Relaxed structures from a DFT study of the etch step (*O)2Si(OH)2 + H3PO4(g) → (*O)Si(OH)2(OPO(OH)2) + *OH (H3PO4 breaking the Si-O back bond; once the site has reacted with 1 H2O) on amorphous SiO2 with 4.1 OH per nm²

They can include metastable forms, forms that only their symmetry keeps from distorting, and reference structures, such as a clean host or a free molecule. Many lattices were held, and may come from another functional. Learned potentials proposed many of the starting structures, and made any amorphous part.

A slab (17 H, 65 O, 1 P and 29 Si atoms), relaxed in r2SCAN+rVV10 with the first 34 atoms held:
112
Lattice="12.0481 0 0 -0.1842 12.0409 0 0 0 27.5" pbc="T T F"
H 6.495 8.504 6
H 1.397 2.37 6.221
H 5.891 4.253 6.189
H 11.44 11.547 6.235
O 0.269 11.591 6.618
O 0.771 2.226 6.933
O 8.161 3.645 7.092
H 10.633 4.226 7.212
Si 6.606 3.958 7.436
Si 6.571 8.685 7.449
Si 0.771 0.764 7.654
O 7.192 10.182 7.743
H 2.94 4.14 7.884
Si 9.444 3.98 8.027
O 5.941 2.668 8.148
O 7.549 7.546 8.092
O 5.076 8.57 8.086
O 2.237 0.405 8.21
O 6.488 5.182 8.481
O 9.145 0.083 8.704
O 11.695 0.874 8.784
O 9.067 5.368 8.81
O 3.884 10.753 8.875
O 9.703 2.679 8.951
Si 7.654 6.183 8.968
Si 7.948 10.878 9
Si 3.326 0.06 9.347
Si 10.2 1.178 9.301
Si 4.285 9.267 9.312
O 8.806 9.659 9.647
O 2.968 8.441 9.835
O 6.863 11.426 10.101
O 5.329 9.28 10.562
O 2.308 11.819 10.685
Si 2.89 4.237 9.347
O 2.88 5.836 9.497
Si 5.322 2.531 9.633
O 4.484 1.146 9.661
O 4.271 3.695 10.003
O 1.655 3.492 10.134
O 7.368 6.472 10.527
O 6.588 2.715 10.621
Si 2.838 7.017 10.567
O 10.194 1.064 10.91
Si 9.293 9.566 11.2
O 1.423 6.866 11.335
O 10.854 9.843 11.432
O 4.158 7 11.524
Si 1.222 3.221 11.696
Si 7.148 11.526 11.719
O 11.651 3.065 11.822
O 8.945 8.119 11.804
Si 4.974 8.37 11.895
Si 7.377 2.567 12.021
O 8.92 3.101 12.015
Si 7.692 7.118 11.962
O 8.506 10.714 12.022
Si 10.295 2.19 12.081
Si 2.054 0.25 12.157
O 1.979 1.876 12.241
O 7.491 0.984 12.256
O 0.383 11.722 12.312
O 1.705 4.544 12.524
O 6.385 7.91 12.524
Si 1.237 6.083 12.741
Si 11.66 10.374 12.729
O 6.073 10.908 12.771
O 3.984 9.198 12.864
O 8.106 6.005 13.047
O 0.604 9.167 13.135
O 6.441 3.247 13.16
O 11.769 6.131 13.32
O 2.827 11.593 13.281
O 10.356 1.442 13.499
O 2.09 7.002 13.8
Si 3.465 10.259 13.973
O 10.734 10.866 13.972
O 3.98 2.909 14.272
Si 1.344 8.366 14.342
Si 6.243 10.811 14.405
Si 5.557 3.417 14.485
Si 10.836 0.344 14.603
Si 8.456 6.043 14.631
O 7.123 9.501 14.85
Si 11.37 6.487 14.875
O 9.806 6.891 14.922
O 2.41 9.441 14.92
O 4.715 10.67 14.917
H 0.464 1.753 15.024
O 1.531 3.245 15.026
O 5.319 4.912 15.027
O 7.204 0.017 15.072
O 0.276 0.794 15.118
O 8.56 4.513 15.138
H 8.048 9.693 15.053
H 6.79 0.903 15.196
H 6.002 5.604 15.206
H 6.997 7.665 15.215
O 0.201 7.792 15.35
P 2.889 2.795 15.408
O 7.201 6.732 15.422
H 8.868 0.223 15.637
O 6.228 2.407 15.593
H 0.254 4.565 15.62
H 9.336 4.269 15.657
O 9.816 0.322 15.844
H 2.063 0.852 15.757
O 11.566 5.179 15.807
O 2.919 1.31 15.897
H 3.947 4.401 16.35
H 5.852 2.429 16.48
O 3.519 3.569 16.634

A slab (17 H, 65 O, 1 P and 29 Si atoms), relaxed in r2SCAN+rVV10 with the first 34 atoms held:
112
Lattice="12.0481 0 0 -0.1842 12.0409 0 0 0 27.5" pbc="T T F"
H 6.495 8.504 6
H 1.397 2.37 6.221
H 5.891 4.253 6.189
H 11.44 11.547 6.236
O 0.269 11.59 6.618
O 0.771 2.226 6.933
O 8.161 3.645 7.092
H 10.634 4.226 7.212
Si 6.606 3.958 7.436
Si 6.571 8.685 7.449
Si 0.771 0.764 7.654
O 7.192 10.182 7.744
H 2.94 4.14 7.884
Si 9.444 3.98 8.027
O 5.941 2.668 8.148
O 7.549 7.546 8.092
O 5.076 8.57 8.086
O 2.237 0.405 8.21
O 6.488 5.182 8.481
O 9.145 0.083 8.704
O 11.695 0.874 8.784
O 9.067 5.368 8.81
O 3.884 10.753 8.875
O 9.703 2.679 8.951
Si 7.654 6.183 8.968
Si 7.948 10.878 9
Si 3.326 0.06 9.346
Si 10.2 1.178 9.301
Si 4.285 9.267 9.312
O 8.806 9.659 9.647
O 2.968 8.441 9.835
O 6.863 11.426 10.101
O 5.329 9.28 10.562
O 2.308 11.819 10.685
Si 2.919 4.262 9.352
O 2.973 5.861 9.487
Si 5.335 2.52 9.636
O 4.492 1.139 9.66
O 4.282 3.681 10.014
O 1.66 3.599 10.169
O 7.373 6.465 10.536
O 6.617 2.696 10.605
Si 2.872 7.019 10.579
O 10.223 1.045 10.909
Si 9.309 9.562 11.19
O 1.457 6.801 11.338
O 10.875 9.878 11.361
O 4.175 7.03 11.558
Si 1.244 3.239 11.716
Si 7.16 11.542 11.714
O 11.685 3.035 11.841
O 9.002 8.093 11.774
Si 4.995 8.402 11.913
Si 7.457 2.576 11.98
O 8.997 3.115 11.995
Si 7.713 7.139 11.956
O 8.468 10.659 12.027
Si 10.337 2.154 12.095
Si 2.071 0.278 12.153
O 7.617 0.998 12.21
O 2.045 1.9 12.174
O 0.396 11.763 12.361
O 6.432 7.98 12.516
O 1.681 4.524 12.641
Si 11.676 10.38 12.677
Si 1.242 6.085 12.776
O 6.03 11.056 12.778
O 4.026 9.234 12.897
O 6.573 3.308 13.117
O 8.082 6.052 13.096
O 0.645 9.178 13.061
O 2.852 11.631 13.266
O 11.77 6.176 13.352
O 10.378 1.398 13.514
O 2.1 7.033 13.808
O 10.676 10.768 13.877
Si 3.466 10.305 13.977
O 4.166 2.983 14.249
Si 5.616 3.77 14.308
O 5.194 5.333 14.289
Si 1.357 8.418 14.31
Si 6.155 11.104 14.418
Si 10.659 0.195 14.593
H 5.769 6.046 14.633
Si 8.388 6.311 14.673
O 9.777 7.115 14.849
Si 11.315 6.638 14.859
O 2.407 9.483 14.907
O 7.231 10.006 14.949
O 6.799 0.53 14.96
O 1.794 2.329 15.016
O 4.673 10.754 14.951
H 3.381 5.202 15.104
H 7.088 8.077 15.197
H 8.089 10.402 15.209
H 0.562 1.183 15.32
P 3.01 3.07 15.334
O 7.136 7.109 15.332
O 0.207 7.885 15.331
H 8.551 0.507 15.389
H 6.193 1.146 15.386
O 8.479 4.862 15.429
O 11.918 0.522 15.521
O 2.715 4.614 15.513
O 9.153 11.991 15.507
O 6.224 3.302 15.756
H 9.369 4.652 15.754
H 7.094 3.708 15.94
H 0.115 4.845 15.938
O 11.351 5.361 15.871
O 3.663 2.553 16.67
H 4.57 2.882 16.803
